Relaxed structures from a DFT study of Cl on Se's site in free-standing monolayer 1T-HfSe2

They can include metastable forms and reference structures, such as a clean host or a free molecule. Learned potentials proposed many of the starting structures, and made any amorphous part.

A slab (ClHf36Se71, net moment 1 μB), relaxed in rev-vdW-DF2:
108
Lattice="22.4991 0 0 -11.2495 19.4848 0 0 0 19" pbc="T T F"
Se 1.875 1.082 7.861
Se 5.644 1.094 7.914
Se 9.38 1.092 7.944
Se 13.119 1.092 7.943
Se 16.856 1.094 7.912
Se 20.626 1.083 7.862
Se 0.001 4.328 7.861
Se 14.988 4.342 7.949
Se 3.813 4.365 7.861
Se 18.688 4.365 7.861
Se -1.894 7.587 7.912
Se 1.895 7.587 7.912
Se 16.858 7.582 7.95
Se -3.761 10.825 7.943
Se 0 10.829 7.919
Se 3.762 10.825 7.943
Se -5.63 14.062 7.944
Se -1.875 14.072 7.937
Se 1.877 14.072 7.937
Se 5.631 14.062 7.943
Se 11.25 17.247 7.861
Se -7.5 17.297 7.914
Se -3.746 17.318 7.921
Se 0.001 17.321 7.937
Se 3.747 17.317 7.919
Se 7.502 17.297 7.912
Se 7.513 4.342 7.951
Se 11.25 4.341 7.952
Se 5.643 7.582 7.95
Se 9.38 7.58 7.974
Se 13.12 7.58 7.974
Se 7.51 10.819 7.952
Se 11.25 10.819 7.975
Se 14.99 10.819 7.952
Se 9.38 14.055 7.95
Se 13.121 14.055 7.951
Hf 1.99 3.313 9.331
Hf 20.51 3.313 9.329
Hf 11.253 19.353 9.33
Hf 3.753 -0.001 9.445
Hf 18.75 -0.001 9.444
Hf -0.001 6.496 9.444
Hf 5.672 3.241 9.519
Hf 9.389 3.248 9.53
Hf 13.111 3.247 9.529
Hf 16.826 3.24 9.517
Hf -3.769 6.54 9.518
Hf 3.768 6.539 9.517
Hf 7.508 6.5 9.548
Hf 14.99 6.5 9.547
Hf -1.868 9.75 9.498
Hf 1.869 9.749 9.497
Hf -5.632 9.754 9.529
Hf 5.633 9.754 9.53
Hf -7.493 12.978 9.531
Hf -3.744 12.992 9.512
Hf 0.001 12.993 9.512
Hf 3.746 12.992 9.512
Hf 7.493 12.977 9.529
Hf 11.249 12.979 9.548
Hf -9.345 16.199 9.519
Hf -5.615 16.239 9.499
Hf -1.872 16.235 9.512
Hf 1.872 16.235 9.512
Hf 5.615 16.239 9.497
Hf 9.345 16.199 9.517
Hf -3.745 19.475 9.499
Hf 0.002 19.479 9.512
Hf 3.748 19.475 9.496
Hf 11.25 6.5 9.555
Hf 9.38 9.739 9.555
Hf 13.121 9.74 9.555
Cl 0.002 2.165 10.795
Se 3.695 2.178 11.014
Se 18.805 2.178 11.013
Se -1.858 5.358 11.014
Se 1.859 5.358 11.013
Se -9.413 18.444 11.015
Se 9.414 18.443 11.013
Se 7.489 2.154 11.103
Se 11.25 2.155 11.104
Se 15.011 2.154 11.101
Se 5.613 5.405 11.089
Se 9.372 5.403 11.118
Se 13.128 5.403 11.117
Se 16.887 5.405 11.088
Se 0.001 8.63 11.056
Se -3.735 8.656 11.102
Se 3.735 8.655 11.102
Se 7.491 8.661 11.118
Se 11.25 8.659 11.139
Se 15.009 8.661 11.117
Se -5.616 11.912 11.104
Se -1.872 11.901 11.083
Se 1.873 11.901 11.084
Se 5.617 11.912 11.104
Se 9.368 11.914 11.118
Se 13.131 11.914 11.118
Se -7.495 15.17 11.103
Se -3.753 15.159 11.084
Se 0.001 15.154 11.095
Se 3.755 15.16 11.084
Se 7.497 15.169 11.101
Se 11.25 15.169 11.089
Se -5.65 18.416 11.058
Se -1.881 18.403 11.084
Se 1.882 18.403 11.084
Se 5.651 18.417 11.056
